Relaxed structures: Hf3Pt2NiAl3

Films of Hf3Pt2NiAl3 with (10-10) faces were cut to different thicknesses. Each has the bulk's composition, and bare surfaces. Indices refer to the conventional cell of the ordered crystal (P-62m). The in-plane lattice was held at the bulk's, and all atoms relaxed.

The (10-10) surface of Hf3Pt2NiAl3 (P-62m), 6.1 Å film, relaxed in r2SCAN:
9
Lattice="7.0496 0 0 0 3.5029 0 0 0 17.827" pbc="T T F"
Hf 2.097 0 6.637
Pt 0.034 1.751 7.04
Al 4.408 1.751 7.282
Ni 3.501 0 8.914
Hf 6.254 0 8.914
Al 1.84 1.751 8.914
Al 4.408 1.751 10.545
Pt 0.034 1.751 10.787
Hf 2.097 0 11.19

The (10-10) surface of Hf3Pt2NiAl3 (P-62m), 6.1 Å film, relaxed in PBEsol:
9
Lattice="7.0321 0 0 0 3.4738 0 0 0 17.827" pbc="T T F"
Hf 2.086 0 6.649
Pt 0.031 1.737 7.036
Al 4.407 1.737 7.268
Ni 3.499 0 8.914
Hf 6.243 0 8.914
Al 1.822 1.737 8.914
Al 4.407 1.737 10.559
Pt 0.031 1.737 10.791
Hf 2.086 0 11.178

The (10-10) surface of Hf3Pt2NiAl3 (P-62m), 12.2 Å film, relaxed in r2SCAN:
18
Lattice="7.0496 0 0 0 3.5029 0 0 0 23.9177" pbc="T T F"
Hf 2.096 0 6.625
Pt 0.055 1.751 6.995
Al 4.41 1.751 7.291
Hf 6.292 0 8.847
Ni 3.512 0 8.913
Al 1.814 1.751 8.95
Al 4.383 1.751 10.405
Pt 7.041 1.751 10.915
Hf 2.121 0 11.36
Hf 5.646 0 12.557
Pt 3.517 1.751 13.003
Al 0.858 1.751 13.513
Ni 7.037 0 15.005
Al 5.339 1.751 14.967
Hf 2.767 0 15.071
Al 0.885 1.751 16.626
Pt 3.58 1.751 16.923
Hf 5.621 0 17.293

The (10-10) surface of Hf3Pt2NiAl3 (P-62m), 12.2 Å film, relaxed in PBEsol:
18
Lattice="7.0321 0 0 0 3.4738 0 0 0 23.9177" pbc="T T F"
Hf 2.082 0 6.638
Pt 0.046 1.737 6.999
Al 4.403 1.737 7.286
Ni 3.508 0 8.922
Hf 6.273 0 8.854
Al 1.796 1.737 8.955
Al 4.383 1.737 10.421
Pt 7.027 1.737 10.921
Hf 2.126 0 11.354
Hf 5.642 0 12.564
Pt 3.511 1.737 12.997
Al 0.867 1.737 13.497
Ni 7.025 0 14.996
Al 5.312 1.737 14.962
Hf 2.757 0 15.064
Al 0.887 1.737 16.632
Pt 3.563 1.737 16.919
Hf 5.598 0 17.28

The (10-10) surface of Hf3Pt2NiAl3 (P-62m), 18.3 Å film, relaxed in r2SCAN:
27
Lattice="7.0496 0 0 0 3.5029 0 0 0 30.0083" pbc="T T F"
Hf 2.096 0 6.606
Pt 0.055 1.751 6.985
Al 4.415 1.751 7.282
Hf 6.298 0 8.842
Ni 3.514 0 8.897
Al 1.818 1.751 8.935
Al 4.393 1.751 10.393
Pt 7.048 1.751 10.915
Hf 2.127 0 11.333
Hf 5.642 0 12.567
Pt 3.517 1.751 12.975
Al 0.847 1.751 13.511
Hf 2.785 0 15.004
Ni 7.046 0 15.004
Al 5.323 1.751 15.004
Al 0.847 1.751 16.497
Pt 3.517 1.751 17.033
Hf 5.642 0 17.441
Hf 2.127 0 18.675
Pt 7.048 1.751 19.094
Al 4.393 1.751 19.615
Ni 3.514 0 21.111
Al 1.818 1.751 21.074
Hf 6.298 0 21.166
Al 4.415 1.751 22.726
Pt 0.055 1.751 23.024
Hf 2.096 0 23.403

The (10-10) surface of Hf3Pt2NiAl3 (P-62m), 18.3 Å film, relaxed in PBEsol:
27
Lattice="7.0321 0 0 0 3.4738 0 0 0 30.0083" pbc="T T F"
Hf 2.081 0 6.625
Pt 0.047 1.737 6.997
Al 4.407 1.737 7.284
Ni 3.51 0 8.914
Hf 6.279 0 8.857
Al 1.8 1.737 8.946
Al 4.391 1.737 10.416
Pt 0 1.737 10.927
Hf 2.131 0 11.332
Hf 5.634 0 12.578
Pt 3.51 1.737 12.979
Al 0.855 1.737 13.501
Hf 2.772 0 15.004
Ni 7.031 0 15.004
Al 5.297 1.737 15.004
Al 0.855 1.737 16.507
Pt 3.51 1.737 17.029
Hf 5.634 0 17.43
Hf 2.131 0 18.676
Pt 0 1.737 19.081
Al 4.391 1.737 19.593
Ni 3.51 0 21.095
Al 1.8 1.737 21.062
Hf 6.279 0 21.152
Al 4.407 1.737 22.724
Pt 0.047 1.737 23.012
Hf 2.081 0 23.383
